Relaxed structures from a DFT study of these cases:
- an O vacancy with added S near the interface of amorphous HfO2 on amorphous In2O3
- an O vacancy near the interface of amorphous HfO2 on amorphous In2O3

They can include metastable forms and reference structures, such as a clean host or a free molecule. Learned potentials proposed many of the starting structures, and made any amorphous part.

A periodic cell (Hf40In52O157S, charge +4), relaxed in r2SCAN:
250
Lattice="11 0 0 0 11 0 0 0 26.2338" pbc="T T T"
O 7.774 3.787 0.024
Hf 7.743 8.15 0.224
Hf 5.831 5.365 0.326
O 9.577 7.202 0.281
O 5.841 9.428 0.288
O 0.107 4.577 0.375
In 1.943 5.682 0.413
O 4.085 6.327 0.431
In 9.812 0.296 0.627
O 1.035 0.822 0.617
O 7.69 0.993 0.731
O 2.769 3.683 0.985
O 2.792 9.661 1.104
In 4.248 8.202 1.283
In 5.727 0.314 1.434
In 0.794 2.92 1.445
O 3.781 1.26 1.607
O 6.704 7.005 1.567
O 8.664 9.43 1.616
O 9.9 2.033 1.932
In 10.796 8.294 1.86
O 1.624 7.179 1.957
In 7.898 2.853 2.09
O 5.652 4.519 2.112
In 2.127 0.136 2.468
O 6.107 1.956 2.718
In 4.227 3.029 2.719
O 0.979 4.692 2.921
O 0.252 10.096 3.035
O 8.219 4.658 3.204
O 1.351 1.925 3.322
O 4.369 7.413 3.295
In 7.553 9.229 3.316
O 5.654 10.151 3.269
In 6.36 5.994 3.453
In 10.153 5.343 3.623
In 2.411 6.364 3.687
O 10.052 7.456 3.693
In 10.29 1.47 3.979
O 8.257 1.96 4.139
O 3.528 4.487 4.144
O 7.141 7.616 4.451
O 2.702 10.523 4.508
In 6.349 0.908 4.648
O 4.341 1.971 4.686
In 1.626 3.563 4.657
In 4.287 9.005 4.771
O 10.441 3.44 4.928
In 0.809 9.514 4.993
O 7.932 10.395 4.977
O 2.295 7.985 5.143
In 8.155 3.696 5.344
O 6.346 5.035 5.4
O 1.305 5.571 5.506
In 8.908 7.556 5.589
O 10.763 0.43 5.707
O 9.204 5.536 5.686
In 4.796 3.658 5.848
In 3.234 0.816 6.15
O 5.119 10.644 6.16
O 6.699 2.411 6.281
O 1.886 2.534 6.456
O 10.382 8.832 6.462
O 4.607 7.882 6.608
In 9.041 10.539 6.678
In 10.793 4.796 6.825
In 2.635 6.687 6.866
O 4.129 5.155 7.195
In 5.966 6.306 7.154
O 7.541 7.875 7.173
O 4.234 2.274 7.534
In 0.369 1.57 7.551
O 1.927 10.855 7.642
O 9.83 3.092 7.674
In 5.714 9.341 7.833
In 6.066 1.399 8.005
O 1.502 4.958 8.094
O 7.452 10.763 8.102
O 10.182 0.057 8.423
O 1.645 7.651 8.422
In 2.949 3.587 8.511
O 9.835 5.957 8.48
In 0.489 9.341 8.525
O 7.205 5.153 8.595
In 8.193 7.188 9.047
O 5.888 7.69 9.144
O 4.773 10.888 9.085
O 1.547 2.098 9.381
In 9.05 3.991 9.394
In 0.653 6.149 9.532
In 2.759 0.311 9.616
O 9.669 8.726 9.6
O 6.475 2.262 9.851
O 4.068 4.41 10.03
In 8.682 10.823 9.961
In 6.091 4.344 10.173
O 1.49 9.864 10.434
O 10.739 4.513 10.548
O 9.384 1.822 10.617
O 6.771 10.026 10.928
In 5.556 0.765 11.052
In 0.387 2.59 11.117
O 7.946 4.249 11.243
O 7.941 7.273 11.178
In 5.83 7.966 11.186
O 3.569 1.067 11.429
O 0.72 7.003 11.421
In 9.82 8.152 11.643
O 5.79 5.8 11.773
O 2 4.077 11.887
In 3.741 5.222 11.935
O 3.746 7.439 12.031
In 2.021 8.635 12
O 9.166 10.197 11.978
In 8.322 2.528 12.373
In 0.277 5.241 12.665
O 6.74 1.14 12.763
O 0.897 1.398 12.83
In 7.687 5.762 12.79
In 2.924 2.312 13.023
O 10.247 3.493 12.981
In 7.346 10.181 13.123
O 4.66 3.465 13.194
O 9.547 6.654 13.228
O 5.894 8.717 13.203
O 0.202 8.893 13.215
In 10.464 10.864 13.418
O 3.04 9.166 13.843
O 9.146 1.499 14.072
O 7.376 3.861 14.11
O 3.883 5.766 14.111
Hf 4.397 7.754 14.213
O 1.626 3.707 14.375
O 0.775 6.22 14.546
O 3.496 0.944 14.643
O 6.473 6.402 14.562
Hf 0.09 2.528 14.689
O 8.865 9.454 14.74
Hf 5.45 4.447 14.75
Hf 10.408 7.714 14.853
O 0.395 0.443 15.21
In 2.144 10.389 15.209
Hf 2.356 5.317 15.465
Hf 8.046 2.459 15.615
O 9.765 3.767 15.684
O 6.822 0.577 15.754
O 0.871 8.65 15.814
O 3.677 3.613 15.944
O 5.506 8.534 15.935
Hf 4.84 1.34 15.999
O 3.095 7.254 16.008
O 9.062 6.619 16.099
O 6.062 2.972 16.163
Hf 7.041 6.992 16.506
Hf 8.397 10.431 16.535
O 9.356 1.212 16.591
O 0.991 2.388 16.641
O 5.628 5.509 16.714
S 5.046 9.693 16.927
Hf 9.445 4.894 17.292
O 1.774 4.989 17.337
O 7.65 8.722 17.335
Hf 2.008 8.219 17.437
O 1.84 10.425 17.396
Hf 0.175 0.738 17.499
O 8.078 3.428 17.512
O 10.147 9.872 17.484
O 3.856 1.157 17.651
Hf 2.598 3.099 17.692
O 3.907 9.124 17.829
Hf 6.28 4.214 18.028
O 0.281 7.158 18.012
O 7.718 5.832 18.208
O 4.482 3.5 18.528
O 7.852 10.963 18.594
O 10.627 4.409 18.784
O 1.574 1.554 18.99
O 5.763 7.6 18.971
Hf 10.017 8.544 19.002
O 10.137 1.533 19.106
O 2.864 6.771 19.068
Hf 6.702 9.442 19.173
Hf 2.921 0.036 19.338
Hf 1.155 5.763 19.383
O 2.185 3.88 19.626
O 2.11 9.132 19.562
O 8.24 8.098 19.713
O 6.117 4.572 20.106
O 4.804 10.062 20.056
Hf 0.254 2.903 20.175
Hf 3.963 8.024 20.196
Hf 7.015 6.527 20.332
O 10.389 9.987 20.251
Hf 8.822 0.709 20.38
O 3.947 1.528 20.547
Hf 4.197 3.528 20.519
O 0.069 7.383 20.483
O 7.123 1.869 20.624
O 8.539 5.225 21.073
O 7.198 10.254 21.053
O 0.345 4.877 21.189
O 9.527 2.561 21.325
O 1.897 10.901 21.295
O 5.403 7.166 21.381
Hf 5.657 0.69 21.61
Hf 0.95 9.135 21.577
Hf 7.486 3.584 21.768
O 3.259 4.683 21.875
O 2.738 8.011 21.852
O 1.105 2.456 21.996
Hf 9.926 6.45 22.043
O 7.888 7.48 22.101
O 5.376 2.853 22.189
O 9.28 0.207 22.345
O 10.069 8.535 22.632
O 4.212 10.981 22.778
O 6.416 5.011 22.871
Hf 8.16 9.571 22.869
Hf 2.384 1.046 22.951
Hf 1.389 4.406 23.006
O 0.775 6.478 23.084
Hf 10.165 1.84 23.317
Hf 6.331 6.991 23.377
O 6.744 0.471 23.484
O 8.148 2.95 23.53
Hf 4.471 4.422 23.545
O 6.215 8.997 23.576
O 1.245 9.141 23.7
O 2.986 2.859 23.796
O 4.475 6.481 23.785
O 10.752 3.723 23.946
Hf 2.615 7.365 23.871
O 0.724 0.691 23.951
O 9.412 6.29 24.015
O 2.535 5.252 24.475
Hf 5.021 10.347 24.561
Hf 10.518 7.979 24.698
O 8.611 9.054 24.782
O 3.112 0.456 24.923
O 3.569 8.916 24.879
O 9.274 1.242 25.035
Hf 7.345 1.897 25.102
O 6.898 6.624 25.296
O 5.145 3.836 25.371
In 9.472 4.763 25.414
O 1.34 7.454 25.534
O 5.467 1.117 25.625
Hf 1.791 10.079 25.585
In 3.59 2.278 25.883
O 10.873 9.533 26.203

A periodic cell (Hf40In52O157S, charge +2), relaxed in r2SCAN:
250
Lattice="11 0 0 0 11 0 0 0 26.2338" pbc="T T T"
O 7.772 3.813 0.047
O 10.855 9.565 0.007
O 9.557 7.233 0.317
Hf 7.715 8.181 0.256
O 5.805 9.429 0.303
O 0.087 4.607 0.442
Hf 5.827 5.386 0.367
In 1.933 5.697 0.478
O 4.079 6.339 0.466
In 9.788 0.312 0.638
O 1.045 0.856 0.614
O 7.687 1.01 0.741
O 2.779 3.699 0.996
O 2.779 9.704 1.091
In 4.185 8.214 1.332
In 5.742 0.31 1.452
In 0.811 2.934 1.459
O 3.801 1.276 1.617
O 6.729 7.013 1.612
O 8.655 9.457 1.625
O 9.918 2.042 1.921
In 10.822 8.306 1.882
O 1.692 7.238 1.998
In 7.92 2.876 2.12
O 5.676 4.527 2.146
In 2.152 0.156 2.478
O 6.132 1.96 2.723
In 4.248 3.034 2.744
O 1.062 4.743 2.931
O 0.282 10.112 3.045
O 8.273 4.681 3.189
O 1.395 1.951 3.311
O 4.391 7.429 3.314
In 7.589 9.183 3.344
O 5.698 10.136 3.27
In 6.457 5.975 3.493
In 10.206 5.33 3.644
O 10.104 7.447 3.71
In 2.445 6.384 3.752
In 10.33 1.461 3.958
O 8.306 1.979 4.13
O 3.574 4.498 4.172
O 7.235 7.592 4.518
O 2.764 10.517 4.484
In 6.402 0.9 4.627
O 4.36 1.973 4.675
In 1.667 3.574 4.687
In 4.346 9.01 4.794
O 10.506 3.436 4.852
O 8.042 10.429 4.897
In 0.886 9.524 5.002
O 2.338 7.989 5.211
In 8.272 3.649 5.431
O 6.421 5.026 5.42
O 1.372 5.56 5.564
O 10.862 0.434 5.669
O 9.278 5.495 5.703
In 9.013 7.516 5.663
In 4.85 3.664 5.838
O 5.204 10.664 6.146
In 3.292 0.794 6.15
O 6.725 2.425 6.215
O 1.926 2.506 6.464
O 4.715 7.88 6.538
O 10.464 8.841 6.451
In 9.148 10.556 6.61
In 10.854 4.802 6.933
In 2.72 6.685 6.956
In 6.038 6.29 7.16
O 4.22 5.123 7.257
O 7.644 7.816 7.273
O 4.297 2.263 7.485
O 9.768 2.994 7.476
In 0.442 1.516 7.558
O 1.98 10.809 7.612
In 6.102 1.325 7.87
In 5.89 9.284 7.885
O 7.545 10.796 7.9
O 1.621 4.903 8.118
O 10.263 6.362 8.22
O 10.272 10.996 8.395
In 3.024 3.516 8.518
In 0.525 9.181 8.548
O 7.372 5.04 8.581
O 1.853 7.6 8.601
In 8.486 6.965 9.005
O 5.638 7.462 8.965
O 4.774 10.884 8.96
In 8.814 3.373 9.334
O 1.616 2.051 9.414
In 2.775 0.235 9.609
O 6.763 2.216 9.644
In 0.795 5.964 9.678
O 9.705 8.737 9.652
In 8.771 10.7 9.916
In 6.105 4.295 10.11
O 10.488 4.317 10.096
O 4.114 4.001 10.192
O 6.88 9.774 10.222
O 1.466 9.86 10.438
O 9.467 1.664 10.638
In 5.753 0.439 10.841
In 5.934 7.827 10.911
In 0.463 2.772 11.11
O 7.995 7.075 11.052
O 7.868 4.082 11.281
O 3.786 0.78 11.413
O 0.52 7.074 11.419
O 1.735 4.658 11.47
O 5.76 5.742 11.673
In 9.699 8.19 11.707
In 3.695 5.182 11.94
O 3.738 7.379 11.906
In 1.991 8.572 11.961
O 8.97 10.164 12.135
In 8.338 2.397 12.347
O 6.786 0.984 12.537
O 5.846 8.99 12.607
In 7.685 5.633 12.729
O 1.104 1.552 12.819
In 0.234 5.406 12.815
O 10.275 3.583 12.857
In 3.23 1.825 13.087
O 4.407 3.507 13.226
O 0.184 8.925 13.246
O 9.443 6.731 13.311
In 10.432 10.856 13.491
In 7.27 10.203 13.575
O 3.066 9.155 13.705
Hf 4.693 7.916 13.856
O 9.298 1.599 14.044
O 7.257 3.794 14.131
O 1.566 3.963 14.243
O 3.858 5.969 14.244
O 6.395 6.365 14.305
Hf 0.185 2.617 14.617
O 0.745 6.39 14.604
Hf 5.318 4.449 14.793
O 3.794 0.741 14.861
Hf 10.371 7.852 14.931
O 9.029 9.56 14.901
O 6.351 8.856 15.107
O 0.548 0.492 15.16
In 2.266 10.28 15.241
O 7.046 0.655 15.324
Hf 2.295 5.409 15.496
Hf 8.07 2.514 15.584
O 9.789 3.807 15.662
O 0.979 8.667 15.843
O 3.587 3.87 15.975
O 8.972 6.651 16.024
Hf 6.957 7.208 16.204
Hf 5.131 1.013 16.34
O 5.976 2.855 16.262
S 4.294 8.214 16.362
O 9.277 1.172 16.63
O 1.006 2.436 16.576
O 5.789 5.534 16.594
O 3.042 7.126 16.653
Hf 8.195 10.438 16.652
Hf 9.381 4.99 17.278
O 1.589 5.049 17.356
O 10.251 9.88 17.427
Hf 0.139 0.775 17.453
O 8.056 3.483 17.451
O 7.778 8.59 17.456
O 1.942 10.473 17.46
O 6.114 10.694 17.501
Hf 2.58 3.173 17.68
Hf 1.734 8.354 17.683
O 3.789 1.313 17.766
Hf 6.299 4.297 18.032
O 0.069 7.255 18.06
O 7.704 5.837 18.331
O 4.415 3.736 18.53
O 10.5 4.435 18.817
O 8.278 10.597 18.82
O 1.481 1.63 18.984
Hf 9.734 8.723 19.003
O 10.083 1.57 19.107
O 5.615 7.674 19.085
Hf 6.529 9.507 19.127
O 2.7 6.848 19.237
Hf 2.862 0.167 19.397
Hf 1.019 5.789 19.399
O 2.119 3.934 19.635
O 2.121 9.212 19.576
O 8.072 8.166 19.884
O 4.623 10.035 19.946
Hf 0.194 2.94 20.165
O 6.09 4.576 20.153
Hf 3.89 8.047 20.335
O 10.386 10.034 20.326
Hf 8.836 0.706 20.444
Hf 6.955 6.571 20.353
Hf 4.152 3.615 20.516
O 10.951 7.454 20.505
O 3.898 1.612 20.607
O 7.123 1.903 20.605
O 8.488 5.271 21.13
O 7.041 10.326 21.088
O 0.284 4.919 21.21
O 1.826 10.942 21.329
O 9.515 2.59 21.369
O 5.335 7.149 21.473
Hf 0.849 9.166 21.621
Hf 5.65 0.806 21.689
Hf 7.458 3.625 21.779
O 3.234 4.735 21.902
O 2.665 8.09 21.949
O 1.078 2.506 22.009
Hf 9.877 6.497 22.06
O 5.368 2.899 22.215
O 7.841 7.494 22.202
O 9.23 0.22 22.41
O 10.01 8.574 22.672
O 4.184 10.991 22.772
Hf 2.364 1.093 22.947
O 6.384 5.029 22.938
Hf 8.081 9.58 22.884
Hf 1.352 4.444 23.015
O 0.751 6.509 23.085
Hf 10.142 1.882 23.339
Hf 6.276 7.005 23.425
O 6.698 0.525 23.517
O 8.124 2.969 23.543
Hf 4.436 4.452 23.583
O 6.167 9.022 23.623
O 2.98 2.89 23.808
O 1.157 9.163 23.764
O 4.418 6.502 23.862
Hf 2.552 7.383 23.93
O 0.713 0.729 23.966
O 10.738 3.751 23.991
O 9.411 6.321 24.059
O 2.483 5.261 24.512
Hf 4.976 10.373 24.585
Hf 10.474 8.022 24.733
O 8.568 9.097 24.809
O 3.1 0.502 24.918
O 3.509 8.96 24.891
O 9.261 1.29 25.061
Hf 7.329 1.944 25.134
O 6.88 6.646 25.337
O 5.144 3.854 25.401
In 9.47 4.81 25.461
O 1.282 7.438 25.579
Hf 1.754 10.15 25.589
O 5.457 1.132 25.653
In 3.595 2.299 25.902

A periodic cell (Hf40In52O157S, charge +1, net moment 1 μB), relaxed in r2SCAN:
250
Lattice="11 0 0 0 11 0 0 0 26.2338" pbc="T T T"
O 10.867 9.493 0.003
O 9.503 7.141 0.24
Hf 7.699 8.157 0.224
O 5.84 9.484 0.226
Hf 5.519 5.529 0.317
O 10.99 4.572 0.416
O 3.836 6.506 0.513
In 9.827 0.247 0.619
O 1.06 0.832 0.563
O 7.734 0.871 0.72
In 1.768 5.723 0.675
O 2.721 3.701 0.976
O 2.793 9.693 1.11
In 5.738 0.357 1.38
In 0.772 2.905 1.408
In 4.326 8.322 1.457
O 3.786 1.286 1.576
O 6.458 7.216 1.631
O 8.661 9.33 1.666
O 9.909 1.989 1.876
In 10.708 8.354 1.923
In 7.943 2.885 2.038
O 5.555 4.631 2.075
O 1.502 7.303 2.122
In 2.139 0.157 2.465
O 6.112 2.035 2.618
In 4.196 3.072 2.697
O 1.038 4.785 2.886
O 8.263 4.764 2.962
O 0.19 10.212 3.071
O 5.619 10.146 3.18
O 1.382 1.962 3.277
In 7.483 9.168 3.345
In 6.495 5.93 3.442
O 4.249 7.481 3.407
In 10.153 5.332 3.606
O 10.022 7.457 3.748
In 2.358 6.445 3.822
In 10.292 1.408 3.904
O 8.259 2.008 4.073
O 3.512 4.491 4.18
In 6.354 0.942 4.548
O 7.151 7.562 4.513
O 2.681 10.538 4.49
O 4.361 1.962 4.632
O 10.447 3.416 4.736
In 1.589 3.594 4.663
In 4.232 9.019 4.863
O 7.912 10.438 4.919
In 0.793 9.572 5.04
O 2.237 8.037 5.324
O 6.43 4.969 5.389
In 8.318 3.556 5.528
O 1.301 5.566 5.583
O 10.731 0.459 5.695
O 9.24 5.471 5.676
In 8.957 7.503 5.655
In 4.817 3.671 5.806
In 3.221 0.831 6.127
O 5.111 10.636 6.145
O 6.71 2.356 6.217
O 1.856 2.537 6.456
O 10.372 8.867 6.485
O 4.626 7.851 6.627
In 9.013 10.539 6.653
In 10.786 4.911 7.005
In 2.647 6.705 7.026
In 6.028 6.28 7.116
O 4.194 5.134 7.25
O 7.575 7.838 7.215
O 9.669 3.065 7.415
In 0.357 1.539 7.54
O 4.242 2.269 7.454
O 1.903 10.835 7.614
In 5.75 9.274 7.845
In 6.034 1.304 7.859
O 7.436 10.71 8.065
O 1.582 4.997 8.158
O 10.148 6.466 8.278
O 10.162 0.045 8.409
In 2.966 3.547 8.477
O 7.31 5.106 8.572
In 0.394 9.207 8.581
O 1.78 7.667 8.677
O 4.747 10.883 9.01
In 8.323 7.087 9.061
O 5.85 7.578 9.102
In 8.718 3.425 9.313
O 1.553 2.099 9.385
In 2.698 0.255 9.594
O 6.666 2.321 9.596
In 0.701 6.038 9.733
O 9.588 8.792 9.726
O 10.434 4.344 9.984
In 8.683 10.756 9.984
In 6.05 4.425 10.126
O 4.06 4.051 10.162
O 1.343 9.948 10.507
O 9.387 1.755 10.636
In 5.661 0.745 10.839
O 6.797 9.977 10.824
In 0.404 2.872 11.064
In 5.834 7.964 11.106
O 7.914 7.186 11.157
O 7.825 4.204 11.278
O 3.676 0.862 11.387
O 1.63 4.731 11.496
O 0.455 7.133 11.5
O 5.689 5.809 11.731
In 9.639 8.217 11.828
In 3.628 5.18 11.913
O 3.659 7.423 11.907
In 1.929 8.619 11.972
O 9.089 10.274 12.11
In 8.328 2.543 12.381
O 6.735 1.196 12.546
O 1.042 1.588 12.75
In 7.627 5.739 12.78
O 10.246 3.631 12.855
In 0.173 5.49 12.958
In 3.168 1.919 13.068
O 4.486 3.467 13.136
O 5.896 8.71 13.084
In 10.635 0.003 13.25
In 7.262 10.294 13.28
O 9.409 6.743 13.412
O 0.126 8.98 13.38
O 3.035 9.154 13.731
O 9.304 1.575 14.022
Hf 4.401 7.72 14.019
O 3.79 5.761 14.058
O 7.287 3.761 14.165
O 1.54 3.96 14.208
O 6.365 6.314 14.467
Hf 0.155 2.636 14.599
O 3.757 0.867 14.781
Hf 5.305 4.355 14.769
O 0.619 6.384 14.833
O 8.593 9.271 14.799
O 0.556 0.517 15.125
O 6.989 0.469 15.199
Hf 10.375 8.039 15.163
In 2.321 10.393 15.225
Hf 2.292 5.419 15.531
Hf 8.049 2.375 15.57
O 9.757 3.73 15.662
O 5.395 8.445 15.722
O 1.165 8.762 15.829
O 3.577 3.796 15.948
O 3.18 7.138 16.124
O 5.985 2.799 16.184
O 9.013 6.618 16.196
Hf 5.15 0.95 16.307
Hf 6.985 6.965 16.369
O 9.289 1.024 16.595
O 0.966 2.439 16.585
Hf 8.219 10.297 16.573
O 5.632 5.433 16.662
S 4.537 9.421 16.737
O 10.003 9.308 16.989
Hf 9.377 4.879 17.268
Hf 0.176 0.805 17.429
O 1.715 5.001 17.402
O 7.267 8.645 17.394
O 8.052 3.381 17.453
Hf 2.215 8.281 17.467
O 6.562 0.293 17.662
O 3.714 1.137 17.666
Hf 2.6 3.117 17.68
O 1.646 10.386 17.715
Hf 6.252 4.128 18.002
O 0.539 7.322 18.089
O 7.563 5.797 18.181
O 4.445 3.454 18.545
O 10.559 4.468 18.78
O 8.548 10.221 18.858
O 10.086 1.541 19.047
O 1.496 1.646 18.954
Hf 10.101 8.65 18.978
Hf 6.507 9.779 19.04
O 2.932 9.039 19.342
Hf 2.899 0.119 19.418
Hf 1.173 5.778 19.397
O 3.074 6.422 19.384
O 5.79 7.923 19.415
O 2.145 3.884 19.645
O 8.923 7.362 19.823
O 4.9 10.683 19.917
Hf 0.212 2.928 20.138
O 6.138 4.53 20.068
Hf 7.087 6.486 20.246
O 10.642 10.009 20.295
Hf 8.907 0.606 20.419
Hf 4.126 3.633 20.534
Hf 3.99 7.689 20.514
O 7.198 1.814 20.579
O 0.403 7.48 20.576
O 3.673 1.694 20.778
O 7.165 10.252 21.008
O 0.283 4.929 21.167
O 8.444 5.178 21.219
O 9.564 2.516 21.322
O 1.96 10.766 21.275
Hf 5.63 0.769 21.55
O 5.443 6.687 21.531
Hf 7.471 3.518 21.804
Hf 0.899 9.102 21.782
O 3.219 4.749 21.922
Hf 9.867 6.565 21.863
O 1.08 2.481 21.978
O 7.797 7.597 22.005
O 5.391 2.859 22.127
O 2.752 8.017 22.066
O 9.294 0.149 22.347
O 10.011 8.558 22.63
O 4.252 10.943 22.734
Hf 2.471 1.084 22.846
Hf 8.023 9.584 22.879
Hf 1.317 4.459 23.007
O 6.469 4.812 23.145
O 0.633 6.481 23.169
Hf 10.22 1.806 23.282
Hf 6.494 6.819 23.413
O 6.774 0.328 23.472
O 8.2 2.776 23.482
Hf 4.442 4.427 23.596
O 6.141 8.85 23.606
O 0.799 0.614 23.821
O 3.006 2.853 23.786
O 9.197 6.292 23.876
O 1.157 9.042 23.853
O 10.745 3.684 23.983
O 4.581 6.448 24.014
Hf 2.622 7.309 24.063
O 2.514 5.235 24.453
Hf 5.026 10.311 24.542
Hf 10.461 7.893 24.696
O 8.554 9.014 24.784
O 3.136 0.462 24.867
O 3.518 8.938 24.914
O 9.358 1.121 24.998
Hf 7.439 1.8 25.103
In 9.408 4.797 25.358
O 6.9 6.55 25.427
O 4.998 3.906 25.479
O 5.497 1.145 25.561
O 1.243 7.317 25.61
Hf 1.783 10.128 25.583
In 3.57 2.274 25.871
O 7.87 3.587 26.163

A periodic cell (Hf40In52O157S), relaxed in r2SCAN:
250
Lattice="11 0 0 0 11 0 0 0 26.2338" pbc="T T T"
O 10.877 9.495 0.017
Hf 7.712 8.146 0.218
Hf 5.542 5.498 0.313
O 9.52 7.156 0.275
O 5.837 9.48 0.258
O 10.973 4.58 0.425
O 3.86 6.469 0.539
In 9.828 0.232 0.636
O 1.066 0.837 0.57
In 1.785 5.705 0.616
O 7.727 0.873 0.75
O 2.715 3.684 0.992
O 2.789 9.685 1.121
In 5.728 0.351 1.392
In 0.761 2.907 1.409
In 4.318 8.306 1.422
O 3.783 1.28 1.595
O 6.479 7.212 1.647
O 8.663 9.345 1.671
O 9.904 1.984 1.889
In 10.718 8.337 1.905
In 7.93 2.87 2.038
O 5.571 4.62 2.089
O 1.503 7.268 2.102
In 2.125 0.157 2.454
O 6.101 2.028 2.64
In 4.191 3.077 2.696
O 1.027 4.765 2.887
O 8.256 4.733 3.008
O 0.196 10.196 3.075
O 5.621 10.17 3.224
O 1.373 1.959 3.285
In 7.48 9.177 3.336
In 6.498 5.94 3.439
O 4.253 7.503 3.397
In 10.155 5.333 3.597
O 10.024 7.452 3.734
In 2.365 6.447 3.796
In 10.29 1.42 3.912
O 8.253 1.999 4.087
O 3.507 4.513 4.175
O 7.159 7.57 4.503
O 2.683 10.562 4.499
In 6.346 0.95 4.566
O 4.35 1.996 4.646
O 10.436 3.421 4.744
In 1.581 3.605 4.657
In 4.237 9.048 4.846
O 7.908 10.433 4.93
In 0.803 9.591 5.043
O 2.247 8.048 5.29
O 6.424 5.001 5.397
In 8.308 3.58 5.508
O 1.286 5.586 5.561
In 8.969 7.516 5.639
O 10.724 0.47 5.695
O 9.241 5.486 5.663
In 4.806 3.71 5.812
In 3.211 0.865 6.136
O 6.697 2.387 6.216
O 5.106 10.682 6.152
O 1.84 2.55 6.436
O 10.379 8.883 6.466
O 4.634 7.907 6.624
In 9.009 10.539 6.658
In 10.776 4.935 7.004
In 2.643 6.72 6.99
In 6.039 6.335 7.121
O 4.199 5.191 7.235
O 7.602 7.888 7.179
O 9.651 3.1 7.413
In 0.345 1.579 7.537
O 4.223 2.328 7.46
O 1.9 10.878 7.607
In 6.02 1.365 7.876
In 5.744 9.332 7.85
O 1.587 5.006 8.124
O 7.423 10.764 8.057
O 10.101 6.441 8.3
O 10.148 0.091 8.394
In 2.978 3.591 8.54
O 7.297 5.144 8.572
O 1.714 7.677 8.571
In 0.404 9.261 8.585
O 4.73 10.944 9.006
In 8.294 7.156 9.072
O 5.947 7.638 9.076
In 8.725 3.503 9.326
O 1.534 2.135 9.366
In 2.688 0.311 9.613
O 6.641 2.384 9.597
In 0.727 6.05 9.709
O 9.579 8.845 9.67
O 10.486 4.34 9.979
In 8.655 10.815 9.977
O 4.064 4.149 10.182
In 6.053 4.479 10.158
O 1.398 9.931 10.447
O 9.343 1.823 10.607
O 6.725 10.039 10.825
In 5.611 0.833 10.863
In 0.38 2.848 11.093
In 5.702 7.995 11.104
O 7.914 7.293 11.166
O 7.854 4.285 11.276
O 3.592 7.411 11.261
O 3.63 1.073 11.365
O 0.455 7.143 11.443
O 1.674 4.735 11.513
O 5.729 5.881 11.726
In 9.69 8.271 11.787
In 3.653 5.372 11.945
In 2.026 8.575 11.913
O 9.108 10.309 12.012
In 8.33 2.626 12.413
O 6.765 1.252 12.501
O 0.98 1.572 12.752
In 7.635 5.85 12.768
O 10.26 3.675 12.866
In 0.206 5.511 12.914
In 3.063 2.171 13.069
O 4.48 3.645 13.13
O 5.887 8.727 13.083
In 7.253 10.321 13.189
O 0.274 8.999 13.301
O 9.451 6.807 13.398
In 10.454 10.912 13.46
O 3.198 8.922 13.638
O 9.304 1.609 14.014
O 3.914 6.019 14.138
O 7.285 3.705 14.176
O 1.643 3.896 14.197
O 6.458 6.25 14.52
O 3.701 0.964 14.648
Hf 0.192 2.627 14.59
Hf 4.779 7.923 14.552
O 8.896 9.528 14.564
O 0.722 6.396 14.734
Hf 5.362 4.396 14.793
In 2.337 10.306 14.934
O 6.937 0.473 15.12
Hf 10.446 8.033 15.103
O 0.599 0.498 15.153
Hf 2.371 5.491 15.543
Hf 8.028 2.289 15.59
O 6.556 8.559 15.642
O 9.766 3.659 15.66
O 1.18 8.749 15.802
O 3.61 3.877 15.962
Hf 5.033 0.912 16.221
O 5.976 2.761 16.227
O 9.179 6.53 16.208
O 3.249 7.063 16.414
Hf 8.066 10.109 16.44
Hf 7.201 6.892 16.479
S 4.181 9.567 16.455
O 9.193 0.865 16.562
O 0.937 2.434 16.593
O 5.748 5.43 16.714
O 9.95 9.261 16.856
Hf 9.454 4.761 17.293
Hf 0.117 0.783 17.404
O 1.621 5.009 17.369
O 8.086 3.287 17.47
Hf 2.163 8.353 17.52
O 6.399 10.981 17.512
O 3.668 1.246 17.647
Hf 2.573 3.145 17.678
O 7.736 8.4 17.819
O 1.451 10.354 17.914
Hf 6.287 4.066 18.021
O 0.49 7.383 18.187
O 7.695 5.66 18.278
O 4.426 3.524 18.555
Hf 9.843 8.639 18.824
O 8.506 10.381 18.817
O 10.57 4.415 18.856
O 1.492 1.67 18.953
O 10.087 1.538 19.056
Hf 6.545 9.737 19.089
Hf 2.886 0.128 19.364
Hf 1.152 5.79 19.436
O 5.794 7.893 19.43
O 2.998 9.016 19.353
O 3.08 6.327 19.497
O 2.134 3.887 19.663
O 9.061 7.206 19.943
O 4.919 10.716 19.88
O 6.158 4.487 20.099
Hf 0.234 2.898 20.159
Hf 7.137 6.44 20.24
O 10.498 9.864 20.271
Hf 8.932 0.591 20.434
Hf 4.103 3.657 20.533
Hf 3.998 7.647 20.536
O 7.197 1.791 20.592
O 0.537 7.367 20.729
O 3.668 1.699 20.775
O 7.166 10.235 21.032
O 0.276 4.88 21.229
O 1.912 10.769 21.229
O 8.417 5.146 21.317
O 9.573 2.476 21.352
Hf 5.601 0.768 21.516
O 5.475 6.626 21.542
Hf 0.861 9.081 21.735
Hf 7.451 3.484 21.833
Hf 9.897 6.522 21.874
O 1.082 2.449 22.019
O 3.202 4.726 21.979
O 7.792 7.604 22.006
O 5.374 2.843 22.145
O 2.799 8.03 22.103
O 9.317 0.109 22.377
O 10.021 8.514 22.656
O 4.257 10.912 22.726
Hf 2.466 1.047 22.835
Hf 8.034 9.552 22.889
Hf 1.319 4.426 23.053
O 6.467 4.758 23.223
Hf 10.228 1.767 23.296
O 0.618 6.422 23.276
Hf 6.514 6.778 23.4
O 6.781 0.302 23.509
O 8.211 2.752 23.511
Hf 4.444 4.393 23.621
O 6.16 8.811 23.655
O 0.813 0.579 23.847
O 2.992 2.818 23.816
O 1.164 9.02 23.834
O 9.166 6.279 23.907
O 10.75 3.633 24.029
O 4.592 6.415 24.03
Hf 2.64 7.296 24.052
O 2.513 5.215 24.519
Hf 5.037 10.296 24.537
Hf 10.478 7.863 24.698
O 8.58 9.01 24.802
O 3.147 0.424 24.868
O 3.534 8.908 24.937
O 9.357 1.095 25.023
Hf 7.436 1.76 25.105
In 9.395 4.746 25.334
O 6.905 6.543 25.443
O 4.979 3.873 25.516
O 5.49 1.124 25.579
O 1.28 7.369 25.635
Hf 1.784 10.088 25.562
In 3.544 2.24 25.879
O 7.849 3.576 26.181
